Relaxed structures: Fd-3m ZnFe2O4(111) on P63mc AlN(10-10)

2 cells of ZnFe2O4(111) on 4 of AlN(10-10), with [1-10] along [1-21-3]; the film is strained by +4.3% and −3.2% in the plane and −0.1% along its normal. The learned potential PET-MAD placed the film on the substrate, for up to three pairs of terminations. DFT then relaxed up to 6 Å on each side of the interface, with the rest of the substrate held and the rest of the film rigid, and the same atoms of each slab alone.

The interface (56 Al, 40 Fe, 56 N, 80 O and 20 Zn atoms), relaxed in r2SCAN+rVV10:
252
Lattice="3.1016 4.9718 0 -9.3047 4.9718 0 0 0 57.6" pbc="T T F"
N -3.103 3.088 6.857
N -0.002 3.088 6.857
N -6.205 8.06 6.857
N -3.103 8.06 6.857
Al -6.206 4.838 7.053
Al -3.104 4.838 7.053
Al -0.003 4.838 7.053
Al -6.206 9.81 7.053
Al -4.653 2.504 7.623
Al -1.552 2.504 7.623
Al 1.55 2.504 7.623
Al -4.653 7.476 7.623
N -7.756 5.576 7.686
N -4.655 5.576 7.686
N -1.553 5.576 7.686
N 1.548 5.576 7.686
N -4.654 3.065 9.496
N -1.552 3.065 9.496
N 1.55 3.065 9.496
Al -7.755 4.949 9.532
Al -4.654 4.949 9.532
Al -1.552 4.949 9.532
Al 1.55 4.949 9.532
N -4.654 8.037 9.496
N -0.002 0.586 10.383
Al -3.103 2.49 10.379
Al -0.001 2.489 10.379
N -6.205 5.558 10.383
N -3.103 5.558 10.383
N -0.002 5.558 10.383
Al -6.204 7.461 10.379
Al -3.103 7.461 10.379
N -3.102 3.066 12.177
N 0 3.066 12.177
Al -6.203 4.963 12.177
Al -3.102 4.963 12.177
Al 0 4.963 12.177
N -6.203 8.038 12.177
N -3.102 8.038 12.177
Al -6.203 9.935 12.177
Al -1.551 2.477 13.073
N -7.754 5.552 13.073
N -4.652 5.552 13.073
N -1.551 5.552 13.073
N 1.551 5.552 13.073
Al -7.754 7.449 13.073
Al -4.652 7.449 13.073
Al -1.551 7.449 13.073
N -4.652 3.066 14.863
N -1.551 3.066 14.863
N 1.551 3.066 14.863
Al -7.754 4.963 14.863
Al -4.652 4.963 14.863
Al -1.551 4.963 14.863
Al 1.551 4.963 14.863
N -4.652 8.038 14.863
N 0 0.58 15.759
Al -3.102 2.477 15.759
Al 0 2.478 15.759
N -6.203 5.552 15.759
N -3.102 5.552 15.759
N 0 5.552 15.759
Al -6.203 7.449 15.759
Al -3.102 7.449 15.759
N -3.102 3.066 17.549
N 0 3.066 17.549
Al -6.203 4.963 17.549
Al -3.102 4.963 17.549
Al 0 4.963 17.549
N -6.203 8.038 17.549
N -3.102 8.038 17.549
Al -6.203 9.935 17.549
Al -1.551 2.477 18.445
N -7.754 5.552 18.445
N -4.652 5.552 18.445
N -1.551 5.552 18.445
N 1.551 5.552 18.445
Al -7.754 7.449 18.445
Al -4.652 7.449 18.445
Al -1.551 7.449 18.445
N -4.62 3.067 20.196
Al -1.535 4.945 20.24
Al -7.739 4.992 20.249
Al -4.655 4.963 20.225
N -4.662 8.071 20.188
N -1.544 3.039 20.271
N 1.555 3.087 20.269
Al 1.555 4.991 20.286
Al -3.098 7.422 20.974
Al -3.122 2.452 21.143
N -3.094 5.529 21.084
N -6.187 5.631 21.096
Al -6.167 7.5 21.13
N 0.034 0.576 21.203
Al 0.016 2.475 21.154
N -0.02 5.535 21.188
N -3.11 8.148 22.601
Al -6.133 5.017 22.88
Al -3.096 4.969 22.906
N -3.127 3.074 22.992
N 0.016 3.08 23.024
N -6.124 8.04 23.033
Al -9.284 4.965 23.077
Al -0.035 5.012 23.086
Al -1.561 2.341 23.656
Al -7.702 7.363 23.697
Al -4.437 7.372 23.682
Al -1.739 7.535 23.692
N -4.597 5.552 23.77
N 1.553 5.554 23.806
N -1.637 5.658 23.847
N -7.659 5.548 23.907
O -3.112 7.74 24.953
Zn -7.061 4.544 25.57
Fe -2.741 5.857 25.645
Zn -2.639 2.386 26.799
O -2.633 4.286 26.79
O -1.265 6.623 26.816
O -0.935 1.661 26.915
O -5.455 9.381 26.899
O 0.477 4.118 26.979
O -3.975 6.574 26.96
O -5.838 4.363 27.11
Fe 2.144 4.821 27.6
Fe -1.034 5.022 27.992
Fe -2.697 7.522 28.05
Fe 0.275 2.545 28.129
Fe -4.246 5.093 28.066
Fe -7.354 4.95 28.284
O 0.59 0.973 29.139
O 1.908 3.522 29.12
O -2.609 5.806 29.097
O 0.406 5.826 29.112
O -4.337 3.442 29.187
O -5.759 5.809 29.227
O -0.962 3.47 29.252
O -4.016 8.365 29.335
Zn -2.659 2.639 29.876
Zn -5.783 7.639 29.859
Fe 0.586 4.359 30.396
Fe -5.623 4.309 30.485
Zn 0.542 0.981 31.13
Zn -2.547 5.937 31.062
O 0.461 2.84 31.738
O -7.075 5.044 31.703
O -0.872 5.044 31.703
O -4.267 5.117 31.743
O 1.936 5.117 31.743
O -2.641 7.812 31.738
O -2.623 2.687 31.805
O -5.725 7.659 31.805
Fe -4.152 3.505 32.884
Fe -1.049 3.508 32.886
Fe 2.051 3.505 32.884
Fe -5.7 5.993 32.887
Fe 0.503 5.993 32.887
Fe -4.151 8.479 32.886
O -2.56 4.174 34.034
O -5.679 4.326 33.967
O 0.524 4.326 33.967
O -7.136 6.868 34.029
O -0.933 6.868 34.029
O -5.661 9.145 34.034
O -1.228 1.969 34.069
O -4.329 6.941 34.069
Zn 0.473 1.065 34.68
Zn -2.629 6.037 34.68
Fe -2.618 2.688 35.309
Fe -5.72 7.66 35.309
Zn -5.708 4.31 35.937
Zn 0.496 4.31 35.937
O -4.008 3.406 36.548
O -7.11 8.377 36.548
O 0.443 1.049 36.65
O -1.2 3.479 36.588
O -2.658 6.021 36.65
O -5.777 6.174 36.583
O 0.426 6.174 36.583
O -4.302 8.45 36.588
Fe -1.085 1.866 37.729
Fe -2.633 4.354 37.732
Fe -7.288 6.841 37.731
Fe -4.187 6.838 37.729
Fe -1.084 6.841 37.731
Fe -5.735 9.326 37.732
O -2.612 2.687 38.812
O -5.714 7.659 38.812
O 0.507 2.535 38.879
O -4.07 5.23 38.874
O 2.133 5.23 38.874
O -7.466 5.303 38.913
O -1.263 5.303 38.913
O -2.595 7.507 38.879
Zn -5.766 4.398 39.525
Zn 0.438 4.398 39.525
Fe 0.448 1.05 40.153
Fe -2.653 6.022 40.153
Zn -2.641 2.672 40.782
Zn -5.743 7.643 40.782
O -0.942 1.767 41.393
O -2.711 4.535 41.428
O -4.043 6.739 41.393
O -7.439 6.812 41.433
O -1.236 6.812 41.433
O -5.812 9.507 41.428
O -5.795 4.382 41.495
O 0.409 4.382 41.495
Fe 0.433 2.716 42.577
Fe -7.324 5.2 42.574
Fe -4.221 5.202 42.576
Fe -1.12 5.2 42.574
Fe 1.982 5.202 42.576
Fe -2.668 7.688 42.577
O 0.454 1.049 43.657
O -1.003 3.591 43.719
O -5.731 5.868 43.724
O 0.472 5.868 43.724
O -2.647 6.021 43.657
O -4.105 8.563 43.719
O -4.399 3.664 43.758
O 1.804 3.664 43.758
Zn -2.726 2.766 44.356
Zn -5.786 7.734 44.427
Fe 0.397 4.383 44.932
Fe -5.739 4.453 45.039
Zn 0.416 0.915 45.618
Zn -2.71 6.003 45.582
O 0.348 2.824 46.095
O 1.79 5.094 46.198
O -4.378 5.229 46.238
O -0.976 5.197 46.187
O -2.586 7.844 46.242
O -2.757 2.8 46.335
O -7.179 5.153 46.29
O -5.797 7.823 46.486
Fe 1.788 3.438 47.233
Fe -1.149 3.561 47.214
Fe -4.039 8.49 47.343
Fe -4.202 3.705 47.426
Fe 0.441 6.02 47.352
Fe -5.83 6.169 47.731
O -1.258 1.958 48.285
O 0.358 4.309 48.287
O -5.744 4.41 48.394
O -2.644 4.349 48.523
O -4.293 7.046 48.508
O -7.31 7.124 48.575
O -0.839 7.035 48.706
Zn -2.607 6.256 48.814
Zn 0.392 2.57 49.598
Fe -2.361 2.775 49.619
O -1.046 2.841 50.808

The strained slab of Fd-3m ZnFe2O4(111) alone (40 Fe, 80 O and 20 Zn atoms), relaxed in r2SCAN+rVV10:
140
Lattice="3.1016 4.9718 0 -9.3047 4.9718 0 0 0 40.32" pbc="T T F"
O -3.35 7.259 7.017
Fe -2.715 6.074 8.161
Zn -4.271 8.33 8.242
Zn -2.603 2.51 9.145
O -2.653 4.402 9.202
O -1.207 6.667 9.274
O -5.47 9.313 9.324
O -0.98 1.641 9.413
O 0.467 4.144 9.486
O -3.976 6.702 9.51
O -5.804 4.235 9.55
Fe 2.144 4.813 10.099
Fe -4.237 5.061 10.444
Fe -0.989 5.051 10.459
Fe 0.266 2.532 10.568
Fe -7.293 4.943 10.647
Fe -2.595 7.51 10.671
O -8.673 5.915 11.542
O 1.926 3.514 11.594
O -5.731 5.822 11.629
O -2.567 5.792 11.575
O 0.421 5.838 11.608
O -4.28 3.487 11.688
O -0.932 3.477 11.717
O -3.986 8.412 11.818
Zn -2.607 2.652 12.34
Zn -5.746 7.647 12.309
Fe -5.604 4.371 12.949
Fe 0.613 4.367 12.86
Zn 0.577 1.008 13.549
Zn -2.507 5.958 13.545
O 0.503 2.873 14.194
O -7.032 5.077 14.16
O -0.829 5.077 14.16
O 1.978 5.15 14.2
O -4.225 5.15 14.2
O -2.598 7.845 14.194
O -2.581 2.72 14.262
O -5.682 7.692 14.262
Fe -4.11 3.538 15.341
Fe -1.007 3.541 15.343
Fe 2.094 3.538 15.341
Fe -5.657 6.026 15.344
Fe 0.546 6.026 15.344
Fe -4.109 8.512 15.343
O -5.636 4.359 16.424
O 0.567 4.359 16.424
O -1.185 2.002 16.525
O -2.517 4.207 16.491
O -7.094 6.901 16.486
O -0.891 6.901 16.486
O -4.287 6.974 16.525
O -5.619 9.178 16.491
Zn 0.515 1.098 17.137
Zn -2.587 6.07 17.137
Fe -2.576 2.721 17.765
Fe -5.677 7.693 17.765
Zn -5.665 4.343 18.393
Zn 0.538 4.343 18.393
O -3.966 3.438 19.005
O -1.158 3.511 19.044
O -5.735 6.207 19.039
O 0.468 6.207 19.039
O -7.067 8.41 19.005
O -4.26 8.483 19.044
O 0.486 1.082 19.107
O -2.616 6.054 19.107
Fe -1.043 1.899 20.186
Fe -2.591 4.387 20.189
Fe -7.245 6.874 20.188
Fe -4.145 6.871 20.186
Fe -1.042 6.874 20.188
Fe -5.692 9.359 20.189
O 0.549 2.568 21.336
O -2.57 2.72 21.269
O -4.027 5.263 21.331
O 2.176 5.263 21.331
O -2.552 7.54 21.336
O -5.671 7.692 21.269
O -7.424 5.335 21.37
O -1.22 5.335 21.37
Zn -5.723 4.431 21.981
Zn 0.48 4.431 21.981
Fe 0.491 1.083 22.61
Fe -2.611 6.055 22.61
Zn -2.599 2.704 23.238
Zn -5.7 7.676 23.238
O -0.899 1.8 23.85
O -4.001 6.772 23.85
O -2.668 4.568 23.884
O -7.396 6.845 23.889
O -1.193 6.845 23.889
O -5.77 9.54 23.884
O -5.752 4.415 23.952
O 0.451 4.415 23.952
Fe 0.476 2.749 25.034
Fe -7.281 5.233 25.03
Fe -4.179 5.235 25.033
Fe -1.078 5.233 25.03
Fe 2.025 5.235 25.033
Fe -2.626 7.72 25.034
O 0.497 1.082 26.114
O -2.605 6.053 26.114
O -0.961 3.624 26.176
O -4.357 3.697 26.215
O 1.846 3.697 26.215
O -5.689 5.901 26.18
O 0.514 5.901 26.18
O -4.062 8.596 26.176
Zn -2.684 2.799 26.813
Zn -5.743 7.767 26.883
Fe 0.44 4.416 27.389
Fe -5.697 4.486 27.495
Zn -2.667 6.036 28.039
Zn 0.458 0.948 28.075
O 0.39 2.856 28.552
O -0.934 5.23 28.644
O 1.832 5.127 28.655
O -7.136 5.186 28.746
O -4.335 5.262 28.695
O -2.544 7.877 28.699
O -2.714 2.833 28.791
O -5.754 7.856 28.942
Fe 1.831 3.47 29.69
Fe -1.106 3.593 29.67
Fe 0.483 6.053 29.808
Fe -3.997 8.523 29.8
Fe -4.16 3.738 29.883
Fe -5.788 6.202 30.187
O -1.216 1.99 30.742
O 0.4 4.342 30.743
O -5.701 4.443 30.85
O -2.602 4.382 30.979
O -4.25 7.079 30.965
O -7.268 7.157 31.031
O -3.898 2.096 31.163
Zn -2.565 6.289 31.271
Zn 0.435 2.603 32.054
Fe -2.318 2.808 32.076
O -1.004 2.874 33.265
